Relaxed structures: Pnma ZrPtGe(001) on Im-3m W(111)

2 cells of ZrPtGe(001) on 3 of W(111), with [110] along [1-21]; the film is strained by +0.4% and −2.7% in the plane and +1.2% along its normal. The learned potential PET-MAD placed the film on the substrate, for up to three pairs of terminations. DFT then relaxed up to 6 Å on each side of the interface, with the rest of the substrate held and the rest of the film rigid, and the same atoms of each slab alone.

The interface (12 Ge, 12 Pt, 39 W and 12 Zr atoms), relaxed in r2SCAN+rVV10:
75
Lattice="0 7.7376 0 -6.7009 -3.8688 0 0 0 35.84" pbc="T T F"
W -4.463 -0.004 6.518
W -6.696 3.865 6.518
W -2.229 3.865 6.518
W -6.694 1.286 7.248
W -2.227 1.286 7.248
W -4.461 5.154 7.248
W -6.697 -1.295 8.036
W -4.463 2.573 8.036
W -2.229 6.442 8.036
W -4.463 -0.002 9.005
W -6.697 3.867 9.005
W -2.23 3.867 9.005
W -6.698 1.288 9.921
W -2.231 1.288 9.921
W -4.464 5.157 9.921
W -6.699 -1.29 10.831
W -4.465 2.579 10.831
W -2.232 6.447 10.831
W -4.467 0 11.754
W 0 0 11.754
W -2.234 3.869 11.754
W -4.466 -2.572 12.674
W -2.235 1.291 12.666
W -0.003 5.156 12.69
W -6.696 -1.281 13.588
W -2.249 -1.294 13.587
W -4.465 2.578 13.561
W -6.698 3.86 14.448
W -4.475 0.02 14.525
W -2.233 3.872 14.51
W -2.244 1.298 15.33
W -4.458 5.162 15.366
W -0.007 5.152 15.442
W -6.695 -1.261 16.346
W -4.445 2.588 16.336
W -2.271 -1.287 16.359
W -6.694 3.872 17.003
W -2.239 3.845 17.216
W -4.492 0.057 17.258
Pt -2.151 1.238 17.944
Pt -4.484 -2.556 18.077
Zr -0.022 5.241 18.519
Pt -4.221 2.529 19.135
Ge -5.838 -1.017 19.536
Pt -0.116 0.321 19.491
Ge -2.528 4.58 19.67
Zr -3.05 -0.424 19.953
Zr -1.46 2.432 21.018
Zr -4.805 4.44 21.246
Ge -4.203 1.714 21.504
Ge -0.742 -0.342 21.711
Pt -5.325 -0.534 21.992
Pt -2.053 5.277 22.036
Pt -2.73 0.281 23.033
Pt -6.028 2.135 23.148
Ge -0.639 3.768 23.441
Ge -4.004 -1.989 23.543
Zr -6.65 -2.723 23.962
Zr -3.299 3.08 23.962
Zr -5.003 0.138 25.09
Zr -1.653 5.941 25.09
Ge -2.355 0.85 25.466
Ge -5.706 2.785 25.466
Pt -1.027 3.154 25.96
Pt -4.378 5.089 25.96
Pt -0.324 0.502 26.834
Pt -3.674 2.436 26.834
Ge -5.697 -1.064 27.627
Ge -2.347 4.739 27.627
Zr -3.055 -0.358 27.879
Zr -6.406 1.577 27.879
Zr -1.501 2.337 28.715
Zr -4.851 4.271 28.715
Ge -0.709 -0.164 29.368
Ge -4.06 1.77 29.368

The strained slab of Pnma ZrPtGe(001) alone (12 Ge, 12 Pt and 12 Zr atoms), relaxed in r2SCAN+rVV10:
36
Lattice="0 7.7376 0 -6.7009 -3.8688 0 0 0 24" pbc="T T F"
Pt -1.216 2.893 6.587
Pt -4.568 4.828 6.587
Ge -5.614 -0.855 7.186
Ge -2.265 4.946 7.187
Pt -0.423 0.399 7.418
Pt -3.773 2.334 7.418
Zr -3.074 -0.324 8.056
Zr -6.425 1.611 8.056
Zr -1.465 2.462 9.161
Zr -4.816 4.397 9.162
Ge -0.78 -0.218 9.754
Ge -4.13 1.716 9.754
Pt -5.455 -0.578 9.877
Pt -2.105 5.225 9.877
Pt -2.785 0.177 11.115
Pt -6.136 2.112 11.115
Ge -4.05 -2.013 11.521
Ge -0.699 3.79 11.521
Zr -6.685 -2.713 11.993
Zr -3.334 3.091 11.993
Zr -5.038 0.148 13.121
Zr -1.688 5.951 13.121
Ge -2.39 0.861 13.496
Ge -5.741 2.795 13.496
Pt -1.062 3.165 13.991
Pt -4.412 5.099 13.991
Pt -0.359 0.512 14.864
Pt -3.709 2.446 14.864
Ge -5.732 -1.054 15.658
Ge -2.382 4.749 15.658
Zr -3.09 -0.347 15.91
Zr -6.441 1.587 15.91
Zr -1.536 2.347 16.746
Zr -4.886 4.282 16.746
Ge -0.744 -0.154 17.398
Ge -4.095 1.78 17.398

The interface (12 Ge, 12 Pt, 39 W and 12 Zr atoms), relaxed in r2SCAN+rVV10:
75
Lattice="0 7.7376 0 -6.7009 -3.8688 0 0 0 35.84" pbc="T T F"
W -4.463 -0.004 6.752
W -6.696 3.865 6.752
W -2.229 3.865 6.752
W -6.694 1.286 7.483
W -2.227 1.286 7.483
W -4.461 5.154 7.483
W -6.697 -1.295 8.27
W -4.463 2.573 8.27
W -2.229 6.442 8.27
W -4.463 -0.002 9.24
W -6.697 3.867 9.24
W -2.23 3.867 9.24
W -6.698 1.288 10.156
W -2.231 1.288 10.156
W -4.464 5.157 10.156
W -6.699 -1.29 11.066
W -4.465 2.579 11.066
W -2.232 6.447 11.066
W -4.467 0 11.989
W 0 0 11.989
W -2.234 3.869 11.989
W -4.465 -2.574 12.92
W -2.233 1.291 12.905
W -0.003 5.16 12.921
W -2.231 -1.278 13.828
W -4.454 2.577 13.787
W -0.009 2.582 13.804
W -4.471 -0.003 14.735
W -6.699 3.865 14.719
W -2.234 3.895 14.755
W -2.245 1.297 15.628
W -4.449 5.15 15.631
W -0.004 5.185 15.661
W -4.45 2.575 16.48
W -0.027 2.577 16.497
W -2.212 -1.256 16.641
W -6.646 -3.832 17.279
W -4.534 -0.001 17.307
W -2.222 3.89 17.44
Pt -2.116 1.266 18.498
Ge -3.57 5.563 18.889
Pt -4.553 3.062 18.97
Ge -0.076 3.493 18.976
Zr -0.724 6.146 19.522
Zr -4.244 0.351 20.013
Zr -5.796 -2.543 20.615
Zr -2.396 3.373 20.703
Ge -1.696 0.683 21.052
Ge -5.103 2.633 21.342
Pt -2.995 -1.62 21.513
Pt -6.459 0.353 21.623
Pt -3.663 1.085 22.679
Pt -0.44 6.892 22.653
Ge -5.016 -1.172 23.018
Ge -1.717 4.626 23.13
Zr -0.965 1.974 23.492
Zr -4.325 3.969 23.566
Zr -2.641 -0.885 24.627
Zr -5.992 1.05 24.627
Ge -3.364 1.728 25.08
Ge -0.013 7.531 25.08
Pt -5.427 -1.842 25.503
Pt -2.076 3.961 25.503
Pt -1.361 1.33 26.559
Pt -4.711 3.265 26.559
Ge -0.075 3.561 26.886
Ge -3.425 5.495 26.886
Zr -4.076 0.502 27.54
Zr -0.726 6.305 27.54
Zr -5.803 -2.494 28.503
Zr -2.453 3.309 28.503
Pt -3 -1.518 29.156
Pt -6.35 0.416 29.156
Ge -1.713 0.729 29.156
Ge -5.063 2.664 29.156

The strained slab of Pnma ZrPtGe(001) alone (12 Ge, 12 Pt and 12 Zr atoms), relaxed in r2SCAN+rVV10:
36
Lattice="0 7.7376 0 -6.7009 -3.8688 0 0 0 24" pbc="T T F"
Pt -1.327 1.52 6.929
Pt -4.675 3.453 6.929
Ge -0.026 3.773 6.933
Ge -3.377 5.707 6.933
Zr -4.104 0.578 7.571
Zr -0.754 6.381 7.571
Zr -5.738 -2.252 8.578
Zr -2.387 3.551 8.578
Ge -1.734 0.815 9.194
Ge -5.085 2.749 9.194
Pt -3.029 -1.429 9.494
Pt -6.379 0.505 9.494
Pt -3.735 1.218 10.561
Pt -0.384 7.021 10.561
Ge -5.023 -1.015 11.002
Ge -1.673 4.788 11.002
Zr -0.953 2.165 11.449
Zr -4.303 4.1 11.449
Zr -2.627 -0.732 12.545
Zr -5.978 1.202 12.545
Ge -3.35 1.88 12.999
Ge -6.7 3.815 12.999
Pt -5.413 -1.69 13.422
Pt -2.062 4.113 13.422
Pt -1.347 1.483 14.478
Pt -4.697 3.417 14.478
Ge -0.061 3.713 14.805
Ge -3.411 5.648 14.805
Zr -4.062 0.654 15.459
Zr -0.712 6.457 15.459
Zr -5.789 -2.341 16.422
Zr -2.438 3.462 16.422
Pt -2.986 -1.366 17.075
Pt -6.336 0.569 17.075
Ge -1.699 0.882 17.075
Ge -5.049 2.816 17.075

The interface (12 Ge, 12 Pt, 39 W and 12 Zr atoms), relaxed in r2SCAN+rVV10:
75
Lattice="0 7.7376 0 -6.7009 -3.8688 0 0 0 35.84" pbc="T T F"
W -4.463 -0.004 6.582
W -6.696 3.865 6.582
W -2.229 3.865 6.582
W -6.694 1.286 7.312
W -2.227 1.286 7.312
W -4.461 5.154 7.312
W -6.697 -1.295 8.1
W -4.463 2.573 8.1
W -2.229 6.442 8.1
W -4.463 -0.002 9.069
W -6.697 3.867 9.069
W -2.23 3.867 9.069
W -6.698 1.288 9.985
W -2.231 1.288 9.985
W -4.464 5.157 9.985
W -6.699 -1.29 10.895
W -4.465 2.579 10.895
W -2.232 6.447 10.895
W -4.467 0 11.818
W 0 0 11.818
W -2.234 3.869 11.818
W -6.697 1.292 12.743
W -2.242 1.292 12.743
W -4.465 5.156 12.743
W -4.467 2.583 13.643
W 0 2.583 13.604
W -2.23 6.447 13.62
W -0.003 0.006 14.54
W -4.465 -0.005 14.566
W -2.234 3.878 14.563
W -6.669 1.321 15.47
W -2.275 1.29 15.461
W -4.445 5.127 15.46
W -0.025 2.583 16.246
W -2.193 6.458 16.333
W -4.468 2.6 16.412
W -4.513 -0.222 17.304
W -0.026 0.117 17.291
W -2.167 3.873 17.286
Zr -2.661 1.293 18.515
Zr -6.471 1.591 18.583
Ge -6.612 -1.339 18.704
Ge -2.606 6.086 18.775
Zr -4.614 4.328 19.118
Ge -0.547 0.352 20.093
Zr -1.797 3.614 20.238
Pt -5.385 -0.182 20.473
Ge -4.224 2.112 20.643
Pt -1.795 6.161 21.083
Pt -2.289 1.183 21.86
Pt -5.907 3.271 21.974
Ge -3.831 -1.034 22.315
Ge -0.334 4.695 22.362
Zr -6.448 -1.79 22.736
Zr -3.18 4 22.843
Zr -1.441 -0.795 23.923
Zr -4.743 1.144 23.866
Ge -2.143 1.858 24.376
Ge -5.493 3.792 24.376
Pt -4.222 -1.743 24.759
Pt -0.872 4.06 24.759
Pt -0.209 1.339 25.994
Pt -3.559 3.274 25.994
Ge -5.605 -0.268 26.133
Ge -2.255 5.535 26.133
Zr -2.939 0.487 26.709
Zr -6.29 2.421 26.709
Zr -4.544 -2.303 27.86
Zr -1.194 3.5 27.86
Pt -5.237 0.37 28.457
Pt -1.887 6.174 28.457
Ge -0.396 1.017 28.655
Ge -3.747 2.951 28.655
Pt -2.682 0.928 29.296
Pt -6.032 2.863 29.296

The strained slab of Pnma ZrPtGe(001) alone (12 Ge, 12 Pt and 12 Zr atoms), relaxed in r2SCAN+rVV10:
36
Lattice="0 7.7376 0 -6.7009 -3.8688 0 0 0 24" pbc="T T F"
Ge -5.544 -0.203 6.641
Ge -2.194 5.6 6.641
Zr -2.968 0.39 7.216
Zr -6.319 2.324 7.216
Zr -4.528 -2.311 8.105
Zr -1.177 3.492 8.105
Ge -0.483 0.825 8.361
Ge -3.834 2.759 8.361
Pt -5.137 0.502 9.118
Pt -1.786 6.305 9.118
Pt -2.486 1.224 10.018
Pt -5.837 3.159 10.018
Ge -3.814 -1.076 10.493
Ge -0.464 4.727 10.493
Zr -6.465 -1.798 10.845
Zr -3.114 4.005 10.845
Zr -1.396 -0.756 11.998
Zr -4.746 1.179 11.998
Ge -2.108 1.878 12.48
Ge -5.459 3.812 12.48
Pt -4.187 -1.723 12.864
Pt -0.837 4.08 12.864
Pt -0.174 1.36 14.098
Pt -3.525 3.294 14.098
Ge -5.57 -0.248 14.237
Ge -2.22 5.556 14.237
Zr -2.904 0.507 14.813
Zr -6.255 2.442 14.813
Zr -4.51 -2.283 15.964
Zr -1.159 3.52 15.964
Pt -5.202 0.391 16.561
Pt -1.852 6.194 16.561
Ge -0.361 1.037 16.759
Ge -3.712 2.972 16.759
Pt -2.647 0.949 17.4
Pt -5.998 2.883 17.4
